Relaxed crystal structures

KPO2F2 (Pnma), relaxed in r2SCAN+rVV10:
{"group": "Pnma", "cell": {"a": 7.505, "b": 6.279, "c": 7.476}, "sites": [["K", "4c", 0.1345, 0.25, 0.1381], ["P", "4c", 0.1165, 0.25, 0.6837], ["O", "8d", 0.1159, 0.0442, 0.7792], ["F", "4c", 0.2756, 0.25, 0.5472], ["F", "4c", 0.4629, 0.25, 0.9596]]}

BaPO3F (Pnma), relaxed in r2SCAN+rVV10:
{"group": "Pnma", "cell": {"a": 8.718, "b": 5.587, "c": 7.276}, "sites": [["Ba", "4c", 0.175, 0.25, 0.1523], ["P", "4c", 0.0777, 0.25, 0.6909], ["F", "4c", 0.9038, 0.25, 0.6108], ["O", "4c", 0.1816, 0.25, 0.5266], ["O", "8d", 0.083, 0.0238, 0.8047]]}

FePO4 (Pnma), relaxed in r2SCAN+rVV10:
{"group": "Pnma", "cell": {"a": 9.785, "b": 5.77, "c": 4.77}, "sites": [["Fe", "4c", 0.2736, 0.25, 0.9507], ["P", "4c", 0.0924, 0.25, 0.3971], ["O", "4c", 0.1172, 0.25, 0.7102], ["O", "4c", 0.4406, 0.25, 0.1656], ["O", "8d", 0.1675, 0.0431, 0.2498]]}

Sr2Ni2GeP (Pnma), relaxed in r2SCAN+rVV10:
{"group": "Pnma", "cell": {"a": 8.137, "b": 9.085, "c": 6.859}, "sites": [["Sr", "8d", 0.3675, -0.0018, 0.2524], ["Ni", "4c", 0.1164, 0.25, 0.0655], ["Ni", "4c", 0.3782, 0.25, 0.9129], ["Ge", "4c", 0.6135, 0.25, 0.1], ["P", "4c", 0.8862, 0.25, 0.9042]]}

Sr2Ni2GeP (Pnma), relaxed in r2SCAN+rVV10:
{"group": "Pnma", "cell": {"a": 6.876, "b": 9.134, "c": 7.949}, "sites": [["Sr", "8d", 0.2548, -0.0015, 0.1244], ["Ni", "4c", 0.5829, 0.25, 0.1108], ["Ni", "4c", 0.5813, 0.25, 0.6381], ["Ge", "4c", 0.924, 0.25, 0.1284], ["P", "4c", 0.9071, 0.25, 0.6237]]}

Ba2Ni2GeP (Pnma), relaxed in r2SCAN+rVV10:
{"group": "Pnma", "cell": {"a": 7.526, "b": 9.842, "c": 7.576}, "sites": [["Ba", "8d", 0.243, -0.061, 0.0111], ["Ni", "4c", 0.3733, 0.25, 0.8738], ["Ni", "4c", 0.1377, 0.25, 0.1051], ["Ge", "4c", 0.4341, 0.25, 0.1751], ["P", "4c", 0.0839, 0.25, 0.8229]]}

Sr2Ni2GeP (Pnma), relaxed in r2SCAN+rVV10:
{"group": "Pnma", "cell": {"a": 7.424, "b": 9.2, "c": 7.502}, "sites": [["Sr", "8d", 0.2434, -0.0604, 0.0117], ["Ni", "4c", 0.3744, 0.25, 0.873], ["Ni", "4c", 0.1349, 0.25, 0.105], ["Ge", "4c", 0.4332, 0.25, 0.1763], ["P", "4c", 0.0829, 0.25, 0.8221]]}
